Relaxed point defects in Hf6Pd16Si7 (Fm-3m)

Each is one defect in a periodic cell, named by the atoms that it adds and removes. Nearby atoms may have rearranged, and its site needn't be the most stable one. Unless it was free, the lattice is the bulk crystal's, which may come from another functional.

One interstitial C atom (CHf12Pd32Si14), relaxed in r2SCAN with the lattice free:
59
Lattice="-6.0556 0 6.0556 6.0556 0 6.0556 0 12.1152 0" pbc="T T T"
Hf -0.005 2.307 0.021
Si -0.005 6.03 0.021
Hf -0.005 9.754 0.021
C -0.005 12.088 0.021
Pd -1.409 4.626 1.426
Pd 1.4 4.626 1.426
Pd -1.409 7.434 1.426
Pd 1.4 7.434 1.426
Pd -1.993 1.967 2.01
Pd 1.984 1.967 2.01
Pd -1.993 10.093 2.01
Pd 1.984 10.093 2.01
Hf -0.005 12.088 2.35
Si -3.032 6.03 3.049
Si 3.023 6.03 3.049
Si -3.032 12.088 3.049
Si 3.023 12.088 3.049
Si -0.005 2.989 3.051
Si -0.005 9.072 3.051
Hf -0.005 6.03 3.628
Pd -4.071 1.967 4.088
Pd 4.062 1.967 4.088
Pd -1.974 4.062 4.107
Pd 1.965 4.062 4.107
Pd -1.974 7.999 4.107
Pd 1.965 7.999 4.107
Pd -4.071 10.093 4.088
Pd 4.062 10.093 4.088
Pd -1.409 1.375 4.672
Pd 1.4 1.375 4.672
Pd -4.656 4.626 4.673
Pd 4.647 4.626 4.673
Pd -4.656 7.434 4.673
Pd 4.647 7.434 4.673
Pd -1.409 10.686 4.672
Pd 1.4 10.686 4.672
Si -3.031 2.989 6.077
Si 3.022 2.989 6.077
Hf -0.005 3.584 6.077
Hf -2.453 6.03 6.077
Hf 2.444 6.03 6.077
Hf -0.005 8.477 6.077
Si -3.031 9.072 6.077
Si 3.022 9.072 6.077
Hf -3.731 12.088 6.077
Si -0.005 12.088 6.077
Hf 3.722 12.088 6.077
Pd -1.409 1.375 7.482
Pd 1.4 1.375 7.482
Pd -1.409 10.686 7.482
Pd 1.4 10.686 7.482
Pd -1.974 4.062 8.047
Pd 1.965 4.062 8.047
Pd -1.974 7.999 8.047
Pd 1.965 7.999 8.047
Hf -0.005 6.03 8.526
Si -0.005 2.989 9.103
Si -0.005 9.072 9.103
Hf -0.005 12.088 9.804
